Relaxed structures from a DFT study of these cases:
- a Ga dangling bond (backed by three N) with Si in place of the Ga near the interface of SiO2 on the polar faces of Al0.25Ga0.75N
- a Ga dangling bond (backed by three N) near the interface of SiO2 on the polar faces of Al0.25Ga0.75N

They can include metastable forms and reference structures, such as a clean host or a free molecule. Learned potentials proposed many of the starting structures, and made any amorphous part.

A periodic cell (Al20Ga58H5N75O73Si34), relaxed in r2SCAN:
265
Lattice="11.4786 0 0 -0.4415 11.4701 0 0.8757 -0.6175 24.9292" pbc="T T T"
N 2.302 8.838 0.443
N 8.499 7.173 0.486
N 4.629 11.063 0.584
N 9.408 4.153 0.685
N 6.245 4.892 0.745
N 3.298 5.715 0.724
N 0.164 6.445 0.707
N 5.426 7.931 0.687
N 1.039 3.392 0.848
N 10.761 9.565 0.843
N 7.791 10.323 0.84
N 1.886 0.414 0.86
N 10.379 1.13 0.928
N 7.231 1.902 0.866
N 4.14 2.694 0.95
Ga 10.297 7.713 1.233
Ga 4.098 9.3 1.215
Ga 6.798 0.082 1.35
Ga 3.75 0.846 1.309
Ga 11.159 4.698 1.34
Ga 8.036 5.405 1.254
Ga 1.924 7.033 1.268
Ga 7.226 8.514 1.306
Al 1.059 10.066 1.282
Ga 9.02 2.39 1.407
Ga 2.792 3.972 1.427
Al 5.025 6.173 1.377
Al 9.491 10.854 1.439
Al 0.599 1.653 1.456
Ga 5.917 3.168 1.499
N 8.044 5.452 3.244
N 10.283 7.726 3.213
N 4.115 9.23 3.221
N 1.111 9.987 3.2
N 6.784 0.09 3.302
N 3.735 0.856 3.283
N 0.636 1.645 3.32
N 11.178 4.693 3.285
N 5.017 6.222 3.278
N 1.981 7.018 3.255
N 7.169 8.488 3.257
N 9.454 10.798 3.312
N 8.984 2.407 3.352
N 5.92 3.208 3.411
N 2.817 3.999 3.36
Ga 1.959 0.331 3.881
Ga 10.335 1.126 3.934
Ga 4.133 2.654 3.942
Ga 1.038 3.437 3.944
Ga 9.401 4.213 3.927
Al 6.329 4.979 3.922
Al 3.272 5.753 3.904
Ga 0.172 6.486 3.874
Ga 8.524 7.226 3.895
Al 5.433 7.992 3.867
Al 2.392 8.765 3.883
Ga 10.792 9.505 3.867
Ga 7.671 10.277 3.92
Ga 4.583 11.024 3.919
Ga 7.22 1.876 3.97
N 1.951 0.345 5.828
N 6.337 4.979 5.82
N 3.245 5.765 5.805
N 0.198 6.457 5.849
N 5.426 8.034 5.782
N 2.417 8.745 5.812
N 10.789 9.519 5.817
N 10.333 1.118 5.87
N 7.204 1.843 5.907
N 4.128 2.652 5.88
N 1.004 3.449 5.874
N 9.455 4.22 5.875
N 8.536 7.252 5.851
N 7.636 10.315 5.879
N 4.611 11.014 5.888
Ga 2.794 3.965 6.437
Al 1.939 6.989 6.42
Al 6.777 0.092 6.489
Ga 3.712 0.847 6.483
Ga 0.631 1.629 6.479
Ga 8.994 2.403 6.461
Ga 5.908 3.192 6.49
Al 11.197 4.703 6.454
Ga 8.094 5.469 6.52
Ga 5.021 6.253 6.503
Ga 10.318 7.749 6.463
Ga 7.188 8.512 6.501
Al 4.153 9.262 6.457
Ga 1.071 10.037 6.464
Ga 9.445 10.787 6.456
N 11.205 4.675 8.341
N 1.943 6.964 8.322
N 6.774 0.113 8.387
N 3.687 0.899 8.442
N 0.673 1.588 8.427
N 8.993 2.391 8.382
N 5.875 3.232 8.45
N 2.828 3.925 8.364
N 10.294 7.779 8.412
N 4.191 9.241 8.375
N 1.088 10.099 8.434
N 9.457 10.778 8.396
N 8.054 5.448 8.476
N 5.07 6.25 8.503
N 7.147 8.488 8.469
Al 4.12 2.691 8.939
Ga 0.136 6.471 8.948
Ga 2.397 8.755 8.932
Ga 10.333 1.115 8.984
Ga 7.221 1.916 9.026
Ga 1.068 3.406 9.035
Ga 9.441 4.171 9.022
Ga 3.282 5.675 9.029
Ga 7.674 10.29 9.009
Ga 4.571 11.055 9.04
Al 1.976 0.375 9.064
Al 6.335 4.957 9.131
Ga 8.532 7.248 9.108
Ga 10.797 9.545 9.084
Al 5.433 8.012 9.155
N 4.027 2.8 10.789
N 10.34 1.145 10.891
N 9.48 4.106 10.935
N 0.175 6.492 10.874
N 2.386 8.657 10.872
N 7.712 10.303 10.929
N 2.012 0.389 11.013
N 7.258 1.934 10.979
N 1.135 3.353 11.005
N 3.183 5.6 11.04
N 4.534 11.049 11.028
N 6.335 4.937 11.092
N 8.556 7.25 11.05
N 5.348 8.072 11.148
N 10.848 9.585 11.085
Al 1.905 6.915 11.204
Ga 6.803 0.126 11.527
Ga 11.249 4.678 11.529
Ga 9.459 10.848 11.541
Ga 3.805 1.04 11.564
Al 0.601 1.558 11.591
Al 9.037 2.379 11.564
Ga 5.814 3.103 11.575
Ga 1.203 10.044 11.594
Ga 8.187 5.411 11.655
Ga 10.352 7.746 11.749
Ga 7.232 8.543 11.692
Al 3.96 9.346 11.659
Si 2.792 3.847 11.769
Ga 4.98 6.194 11.806
O 5.074 1.942 13.003
O 2.661 9.782 13.106
O 11.724 0.968 13.198
O 6.958 -0.056 13.296
O 9.309 2.129 13.256
O 11.389 5.137 13.271
H 10.555 7.857 13.263
O 8.687 5.243 13.375
O 7.532 8.917 13.461
O 5.022 6.065 13.63
O 9.099 11.035 13.748
Si 10.3 1.083 13.968
Si 7.511 10.412 14.045
Si 10.076 5.231 14.187
Si 5.182 2.261 14.618
O 3.248 7.694 14.565
O 6.363 3.4 14.742
Si 2.997 9.279 14.667
Si 4.125 6.364 14.935
O 4.404 10.018 14.89
O 3.704 2.709 15.09
O 10.135 3.998 15.223
O 2.983 5.229 15.18
O 10.084 6.549 15.166
O 5.578 1.006 15.545
O 10.615 1.456 15.507
O 6.919 10.482 15.564
O 1.134 3.242 15.668
Si 2.672 3.752 15.768
O 1.895 9.541 15.82
Si 5.366 10.907 15.842
O 7.732 5.591 15.87
Si 11.053 2.955 16.013
Si 7.1 4.074 16.037
O 5.004 6.6 16.319
Si 8.929 6.666 16.274
O 8.627 8.266 16.508
O 10.921 9.646 16.635
O 8.109 3.01 16.722
O 5.894 4.28 17.107
Si 0.966 9.384 17.159
O 2.975 3.799 17.337
Si 9.471 9.388 17.338
O 4.867 10.552 17.33
O 10.6 3.067 17.577
Si 5.56 5.774 17.64
O 8.62 10.745 17.615
O 9.443 6.172 17.731
O 1.068 7.921 17.899
Si 9.039 2.968 18.063
O 1.433 10.523 18.236
O 6.893 6.285 18.467
Si 3.114 4.6 18.711
O 4.365 5.637 18.709
O 9.872 8.904 18.838
Si 8.463 0.032 18.944
O 8.85 1.588 18.86
Si 8.4 5.78 18.909
Si 4.919 10.992 18.886
O 1.805 5.521 18.951
O 6.89 -0.098 19.145
O 4.479 0.874 19.093
O 8.541 4.166 19.052
Si 1.367 7.047 19.262
Si 1.682 -0.386 19.762
O 3.383 3.415 19.765
O 4.437 9.709 19.774
O 2.1 1.162 19.968
O 2.591 7.79 20.01
Si 3.584 1.843 20.058
Si 9.946 9.835 20.176
O 11.184 10.862 20.177
O 8.88 6.496 20.273
O 11.556 6.875 20.252
O 8.651 10.781 20.255
Si 3.261 9.086 20.708
O 2.138 10.246 20.811
Si 10.169 7.116 21.041
O 10.033 8.71 21.313
O 4.355 1.895 21.475
O 5.789 -0.263 22.075
O 3.646 8.643 22.229
O 10.095 6.449 22.549
Si 5.256 1.16 22.576
O 5.35 4.172 23.24
O 1.552 7.317 23.243
O 6.152 8.637 23.159
O 11.485 4.279 23.283
O 2.758 4.704 23.344
O 6.46 1.931 23.352
O 10.207 1.913 23.38
O 8.786 4.101 23.381
O 7.402 6.251 23.395
O 1.555 0.879 23.492
O 4.688 6.602 23.539
Si 2.705 8.379 23.544
Ga 6.025 10.377 23.519
O 8.213 -0.565 23.561
O 8.742 8.326 23.568
O 10.348 10.346 23.609
O 4.136 0.667 23.722
Ga 7.025 3.711 23.724
Ga 1.195 5.575 23.681
Si 8.96 6.738 23.673
O 2.022 9.867 23.661
Si 10.216 3.458 23.796
Si 6.155 7.235 23.838
Ga 11.29 0.589 23.876
Si 4.209 5.071 23.851
Si 2.728 -0.051 24.028
Si 8.875 9.855 23.995
H 8.072 1.256 24.769
H 1.943 2.765 24.751
H 11.581 9.04 24.751
H 5.104 2.118 24.865

A periodic cell (Al20Ga58H5N75O73Si34, charge -2), relaxed in r2SCAN:
265
Lattice="11.4786 0 0 -0.4415 11.4701 0 0.8757 -0.6175 24.9292" pbc="T T T"
N 2.261 8.844 0.404
N 8.457 7.186 0.478
N 4.583 11.057 0.546
N 9.359 4.158 0.639
N 5.391 7.928 0.646
N 6.207 4.894 0.704
N 3.26 5.719 0.673
N 0.118 6.448 0.654
N 1.832 0.412 0.822
N 7.182 1.902 0.826
N 0.992 3.394 0.802
N 10.714 9.565 0.801
N 7.742 10.322 0.796
N 10.332 1.137 0.89
N 4.092 2.698 0.913
Ga 7.992 5.407 1.234
Ga 1.88 7.03 1.229
Ga 10.256 7.714 1.21
Ga 4.056 9.294 1.187
Ga 6.75 0.085 1.322
Ga 3.7 0.848 1.275
Ga 11.112 4.7 1.3
Al 4.982 6.172 1.345
Ga 7.178 8.517 1.291
Al 1.009 10.065 1.253
Al 0.551 1.657 1.426
Ga 8.967 2.394 1.375
Ga 2.744 3.976 1.39
Al 9.442 10.855 1.399
Ga 5.869 3.169 1.467
N 3.678 0.852 3.235
N 11.12 4.69 3.235
N 7.984 5.446 3.208
N 4.962 6.215 3.238
N 1.926 7.009 3.204
N 10.226 7.718 3.174
N 7.109 8.484 3.224
N 4.06 9.221 3.174
N 1.053 9.98 3.158
N 6.724 0.089 3.26
N 0.579 1.646 3.28
N 8.921 2.407 3.307
N 2.761 3.998 3.312
N 9.392 10.794 3.263
N 5.862 3.206 3.369
Ga 0.117 6.477 3.846
Al 5.373 7.984 3.845
Al 2.334 8.755 3.846
Ga 10.728 9.501 3.832
Ga 1.903 0.328 3.852
Ga 10.272 1.125 3.894
Ga 7.156 1.874 3.948
Ga 4.074 2.651 3.917
Ga 0.984 3.44 3.914
Ga 9.345 4.208 3.901
Al 6.269 4.97 3.905
Al 3.216 5.744 3.879
Ga 8.463 7.218 3.869
Ga 7.608 10.276 3.892
Ga 4.521 11.019 3.892
N 5.356 8.018 5.744
N 1.882 0.336 5.781
N 10.253 1.114 5.812
N 4.059 2.643 5.837
N 0.942 3.452 5.829
N 9.39 4.213 5.835
N 6.268 4.962 5.79
N 3.18 5.749 5.768
N 0.134 6.444 5.803
N 8.461 7.234 5.808
N 2.351 8.726 5.753
N 10.706 9.505 5.765
N 7.556 10.305 5.831
N 4.535 11.001 5.837
N 7.128 1.835 5.871
Ga 0.553 1.629 6.427
Ga 8.919 2.397 6.439
Ga 2.734 3.95 6.443
Al 11.13 4.692 6.438
Al 1.878 6.973 6.395
Ga 10.244 7.727 6.423
Al 4.082 9.25 6.435
Ga 0.999 10.015 6.409
Ga 9.362 10.786 6.412
Al 6.692 0.081 6.469
Ga 3.648 0.841 6.475
Ga 5.826 3.177 6.5
Ga 8.02 5.451 6.506
Ga 4.952 6.236 6.498
Ga 7.116 8.5 6.477
N 6.673 0.097 8.342
N 0.572 1.597 8.339
N 8.913 2.389 8.344
N 11.127 4.664 8.314
N 1.872 6.941 8.28
N 4.109 9.215 8.327
N 0.988 10.056 8.345
N 9.351 10.778 8.332
N 3.605 0.886 8.4
N 5.79 3.21 8.439
N 2.763 3.906 8.357
N 7.976 5.423 8.447
N 10.204 7.737 8.352
N 7.074 8.469 8.426
N 5 6.224 8.472
Ga 10.251 1.11 8.949
Ga 0.073 6.459 8.928
Ga 2.324 8.736 8.89
Al 1.873 0.366 8.969
Ga 7.141 1.886 9.009
Al 4.035 2.653 9.029
Ga 1.001 3.389 9.02
Ga 9.367 4.156 9.026
Ga 10.668 9.518 8.979
Ga 7.564 10.286 8.985
Al 6.26 4.934 9.143
Ga 3.212 5.658 9.058
Ga 8.446 7.22 9.088
Al 5.355 7.993 9.132
Ga 4.463 11.041 9.101
N 1.723 0.324 10.786
N 10.217 1.142 10.848
N 3.972 2.85 10.838
N 11.586 6.482 10.842
N 2.273 8.685 10.837
N 7.19 1.899 10.928
N 9.414 4.095 10.943
N 7.609 10.289 10.891
N 1.065 3.33 10.974
N 8.475 7.216 11.022
N 10.653 9.514 10.955
N 4.475 10.937 11.007
N 6.301 4.938 11.091
N 3.119 5.646 11.051
N 5.303 8.007 11.084
Al 1.826 6.937 11.239
Ga 0.982 10.045 11.226
Ga 6.648 0.108 11.51
Al 0.518 1.523 11.495
Ga 11.21 4.654 11.511
Ga 9.346 10.841 11.463
Al 8.935 2.356 11.552
Ga 5.746 3.088 11.553
Ga 7.15 8.528 11.646
Ga 8.132 5.397 11.693
Ga 10.253 7.719 11.7
Al 3.927 9.267 11.673
Si 2.771 3.785 11.782
Ga 4.928 6.182 11.807
Ga 3.51 0.867 12.273
O 11.666 0.997 13.122
O 5.502 2.247 13.155
O 11.414 5.174 13.239
H 10.491 7.864 13.207
O 3.079 9.118 13.242
O 6.913 -0.101 13.274
O 9.245 2.146 13.255
O 8.73 5.322 13.416
O 7.533 8.898 13.411
O 5.027 6.25 13.651
O 9.077 11.046 13.701
Si 10.274 1.101 13.919
Si 7.505 10.395 13.99
Si 10.135 5.265 14.199
Si 5.436 2.421 14.73
Si 3.229 9.205 14.852
O 6.508 3.617 15.026
Si 4.366 6.343 15.113
O 4.324 10.358 15.065
O 3.912 2.753 15.181
O 10.271 4.021 15.233
O 3.133 5.269 15.226
O 10.208 6.562 15.221
O 10.685 1.474 15.449
O 3.713 7.786 15.404
O 6.989 10.459 15.538
O 1.295 3.236 15.639
O 5.896 1.173 15.661
Si 2.826 3.776 15.774
O 1.892 9.504 15.769
Si 5.506 11.052 15.898
Si 11.207 2.944 15.96
O 7.991 5.519 16.134
Si 7.342 4.023 16.32
O 5.389 6.235 16.407
Si 9.132 6.666 16.401
O 8.722 8.246 16.599
O 10.955 9.704 16.709
O 8.381 2.895 16.835
Si 1.028 9.411 17.134
O 3.108 3.85 17.361
Si 9.52 9.402 17.418
O 5.159 10.669 17.431
O 10.867 3.018 17.567
O 6.277 4.109 17.556
O 8.623 10.727 17.733
Si 5.829 5.634 17.853
O 9.707 6.257 17.867
O 1.108 7.975 17.943
Si 9.344 2.917 18.144
O 1.534 10.561 18.197
Si 3.244 4.648 18.73
O 7.128 6.251 18.67
O 4.543 5.624 18.826
O 1.955 5.601 18.938
O 9.937 8.9 18.911
Si 5.528 -0.367 18.971
O 9.171 1.566 19.004
Si 8.665 5.768 19.013
Si 8.593 0.065 19.082
O 4.568 0.938 19.133
O 8.887 4.157 19.108
O 7.019 0.105 19.348
Si 1.496 7.109 19.275
Si 1.769 -0.345 19.71
O 3.427 3.465 19.804
O 4.586 9.791 19.821
O 2.147 1.214 19.907
O 2.736 7.875 19.977
Si 3.625 1.891 20.058
Si 10.067 9.832 20.233
O 11.28 10.885 20.151
O 11.751 6.881 20.346
O 9.096 6.466 20.401
O 8.754 10.747 20.375
Si 3.374 9.169 20.705
O 2.245 10.325 20.775
Si 10.369 7.131 21.139
O 10.248 8.727 21.379
O 4.329 1.922 21.508
O 5.762 -0.251 22.072
O 3.672 8.707 22.246
Si 5.23 1.165 22.585
O 10.226 6.49 22.663
O 6.168 8.633 23.117
O 5.331 4.181 23.194
O 11.485 4.233 23.247
O 1.566 7.311 23.179
O 10.158 1.911 23.336
O 8.764 4.106 23.32
O 2.734 4.719 23.291
O 1.518 0.886 23.447
O 6.433 1.936 23.356
O 7.417 6.263 23.363
O 8.172 -0.558 23.524
O 4.686 6.604 23.487
O 8.74 8.34 23.504
Si 2.683 8.397 23.515
Ga 5.988 10.364 23.506
Ga 1.158 5.577 23.634
O 1.96 9.869 23.616
O 10.307 10.366 23.585
O 4.099 0.652 23.71
Ga 7.004 3.723 23.697
Si 8.971 6.761 23.671
Ga 11.253 0.604 23.848
Si 10.184 3.456 23.755
Si 4.186 5.079 23.803
Si 6.152 7.232 23.8
Si 2.679 -0.053 23.995
Si 8.835 9.865 23.959
H 8.018 1.255 24.73
H 1.895 2.764 24.706
H 11.536 9.036 24.709
H 5.062 2.129 24.831

A periodic cell (Al20Ga58H5N75O73Si34, charge +2), relaxed in HSE06:
265
Lattice="11.4786 0 0 -0.4415 11.4701 0 0.8757 -0.6175 24.9292" pbc="T T T"
N 8.505 7.181 0.493
N 2.315 8.837 0.473
N 4.633 11.072 0.614
N 9.418 4.162 0.718
N 0.174 6.448 0.744
N 5.431 7.934 0.717
N 6.248 4.896 0.78
N 3.304 5.718 0.763
N 1.901 0.422 0.9
N 7.234 1.91 0.896
N 1.051 3.4 0.893
N 10.77 9.567 0.862
N 7.795 10.322 0.867
N 10.385 1.138 0.958
N 4.144 2.701 0.992
Ga 10.302 7.718 1.233
Ga 4.106 9.307 1.221
Ga 3.761 0.853 1.33
Ga 8.04 5.415 1.25
Ga 1.934 7.041 1.283
Ga 7.233 8.513 1.307
Al 1.069 10.069 1.282
Ga 6.806 0.086 1.355
Ga 9.025 2.396 1.415
Ga 11.167 4.703 1.359
Al 5.031 6.179 1.396
Al 9.5 10.857 1.44
Al 0.606 1.658 1.474
Ga 5.921 3.175 1.523
Ga 2.801 3.979 1.46
N 10.287 7.731 3.226
N 4.122 9.239 3.238
N 1.117 9.992 3.214
N 6.791 0.095 3.318
N 3.744 0.868 3.324
N 11.186 4.697 3.321
N 8.051 5.461 3.255
N 5.017 6.228 3.311
N 1.989 7.022 3.292
N 7.176 8.491 3.268
N 9.461 10.799 3.323
N 0.643 1.655 3.352
N 8.987 2.413 3.369
N 5.92 3.211 3.45
N 2.823 4.005 3.418
Ga 1.965 0.329 3.874
Ga 10.333 1.127 3.921
Ga 9.398 4.218 3.921
Al 6.34 4.987 3.918
Al 3.277 5.766 3.92
Ga 0.174 6.498 3.869
Ga 8.529 7.233 3.893
Al 5.442 8.006 3.861
Al 2.402 8.776 3.883
Ga 10.799 9.509 3.86
Ga 7.677 10.279 3.91
Ga 4.595 11.025 3.919
Ga 7.228 1.873 3.969
Ga 4.14 2.66 3.964
Ga 1.038 3.443 3.957
N 1.958 0.345 5.835
N 6.351 4.986 5.826
N 5.436 8.046 5.785
N 2.425 8.758 5.822
N 10.797 9.526 5.822
N 10.334 1.12 5.87
N 7.21 1.847 5.917
N 1.016 3.454 5.938
N 9.454 4.223 5.88
N 3.25 5.764 5.872
N 0.197 6.471 5.858
N 8.542 7.262 5.859
N 7.643 10.321 5.882
N 4.619 11.019 5.9
N 4.126 2.668 5.962
Ga 9.003 2.405 6.448
Ga 2.795 3.97 6.396
Al 11.181 4.728 6.431
Al 1.925 7.019 6.4
Ga 9.449 10.787 6.444
Al 6.788 0.094 6.485
Ga 3.715 0.825 6.475
Ga 0.627 1.601 6.454
Ga 5.942 3.203 6.476
Ga 8.106 5.483 6.51
Ga 5.061 6.274 6.472
Ga 10.317 7.765 6.46
Ga 7.199 8.526 6.492
Al 4.162 9.267 6.452
Ga 1.072 10.039 6.461
N 11.173 4.704 8.325
N 1.927 7.005 8.311
N 6.783 0.118 8.391
N 3.696 0.88 8.441
N 0.663 1.562 8.416
N 9.006 2.393 8.378
N 5.903 3.241 8.444
N 10.299 7.791 8.418
N 4.199 9.239 8.378
N 1.09 10.11 8.442
N 9.463 10.771 8.391
N 8.054 5.463 8.475
N 5.106 6.273 8.485
N 7.16 8.498 8.468
N 2.81 3.941 8.705
Al 4.209 2.618 8.88
Ga 0.903 3.367 8.925
Ga 3.316 5.836 8.9
Ga 0.126 6.491 8.945
Ga 2.402 8.793 8.936
Ga 10.314 1.09 8.977
Ga 7.246 1.912 9.017
Ga 9.413 4.178 9.008
Ga 7.688 10.293 9.003
Ga 4.593 11.041 9.035
Al 1.986 0.37 9.069
Al 6.352 4.965 9.127
Ga 8.538 7.262 9.105
Ga 10.802 9.554 9.096
Al 5.461 8.036 9.151
Si 2.785 3.921 10.67
N 4.062 2.779 10.767
N 10.357 1.145 10.88
N 9.506 4.106 10.915
N 0.186 6.489 10.868
N 2.4 8.647 10.875
N 7.729 10.309 10.922
N 2.039 0.399 11.022
N 7.268 1.941 10.97
N 1.161 3.357 10.959
N 3.183 5.602 10.96
N 8.563 7.258 11.049
N 4.55 11.047 11.022
N 6.346 4.934 11.089
N 5.355 8.065 11.148
N 10.866 9.598 11.1
Al 1.901 6.921 11.204
Ga 6.826 0.123 11.512
Ga 11.245 4.701 11.538
Ga 3.826 1.014 11.582
Al 0.607 1.535 11.576
Al 9.056 2.382 11.552
Ga 5.862 3.111 11.6
Ga 8.216 5.42 11.646
Ga 1.219 10.043 11.626
Ga 9.466 10.852 11.578
Ga 7.249 8.56 11.693
Al 3.968 9.345 11.667
Ga 5.032 6.206 11.808
Ga 10.357 7.761 11.755
O 5.011 1.982 12.97
O 2.652 9.797 13.093
O 11.737 0.988 13.186
O 9.331 2.143 13.235
O 6.957 -0.007 13.28
O 11.422 5.1 13.276
O 8.733 5.225 13.346
H 10.583 7.827 13.272
O 7.506 8.96 13.454
O 4.93 5.965 13.597
O 9.094 11.057 13.701
Si 10.309 1.098 13.959
Si 7.489 10.452 14.042
Si 10.101 5.21 14.194
O 3.249 7.686 14.48
Si 5.136 2.275 14.608
O 6.339 3.382 14.718
Si 2.986 9.265 14.662
Si 4.066 6.338 14.915
O 4.395 9.997 14.874
O 3.645 2.765 14.991
O 2.891 5.232 15.136
O 10.144 3.975 15.215
O 10.087 6.53 15.156
O 5.478 0.998 15.506
O 10.613 1.44 15.496
O 6.888 10.533 15.549
O 1.114 3.218 15.7
Si 2.633 3.762 15.777
O 7.722 5.579 15.82
O 1.891 9.497 15.812
Si 5.323 10.912 15.839
Si 11.032 2.933 16.035
Si 7.087 4.07 16.014
O 4.947 6.564 16.286
Si 8.92 6.646 16.258
O 8.632 8.245 16.487
O 10.925 9.613 16.623
O 8.091 3.008 16.694
O 5.876 4.277 17.068
Si 0.963 9.354 17.163
O 3.007 3.81 17.317
Si 9.474 9.364 17.328
O 4.824 10.562 17.318
O 10.56 3.039 17.583
Si 5.537 5.761 17.619
O 8.623 10.72 17.593
O 9.416 6.134 17.707
O 1.073 7.897 17.902
Si 8.993 2.948 18.056
O 1.429 10.503 18.223
O 6.875 6.277 18.422
Si 3.114 4.584 18.716
O 4.362 5.622 18.702
O 8.787 1.563 18.828
O 9.869 8.885 18.825
Si 8.452 -0.003 18.92
O 1.799 5.494 18.947
Si 8.373 5.761 18.89
Si 4.905 10.962 18.889
O 8.493 4.147 19.036
O 6.887 -0.18 19.122
O 4.5 0.856 19.122
Si 1.357 7.018 19.266
O 3.379 3.385 19.747
Si 1.678 -0.413 19.752
O 4.414 9.679 19.766
O 2.11 1.129 19.968
O 2.581 7.749 20.022
Si 3.586 1.82 20.069
O 8.862 6.478 20.246
O 11.538 6.852 20.243
Si 9.941 9.819 20.159
O 8.655 10.773 20.233
O 11.181 10.84 20.161
Si 3.244 9.053 20.705
O 2.117 10.205 20.8
Si 10.146 7.102 21.02
O 10.011 8.694 21.296
O 4.338 1.896 21.496
O 5.789 -0.24 22.103
O 3.632 8.63 22.232
O 10.061 6.447 22.533
Si 5.248 1.178 22.598
O 6.134 8.647 23.209
O 5.362 4.204 23.267
O 11.482 4.301 23.321
O 1.557 7.322 23.294
O 10.216 1.927 23.422
O 6.442 1.952 23.384
O 8.79 4.116 23.436
O 2.765 4.699 23.394
O 7.393 6.259 23.421
Ga 6.033 10.392 23.529
O 8.218 -0.558 23.608
O 1.564 0.881 23.552
O 4.675 6.618 23.587
O 8.735 8.331 23.589
Si 2.719 8.376 23.562
Ga 7.027 3.719 23.738
Ga 1.208 5.578 23.704
Si 8.954 6.742 23.673
O 2.055 9.87 23.712
O 10.352 10.347 23.663
O 4.144 0.68 23.759
Si 10.223 3.471 23.825
Ga 11.294 0.593 23.893
Si 4.215 5.081 23.883
Si 6.151 7.24 23.866
Si 8.877 9.854 24.022
Si 2.744 -0.045 24.064
H 8.069 1.268 24.801
H 1.962 2.767 24.798
H 11.59 9.048 24.771
H 5.107 2.122 24.907
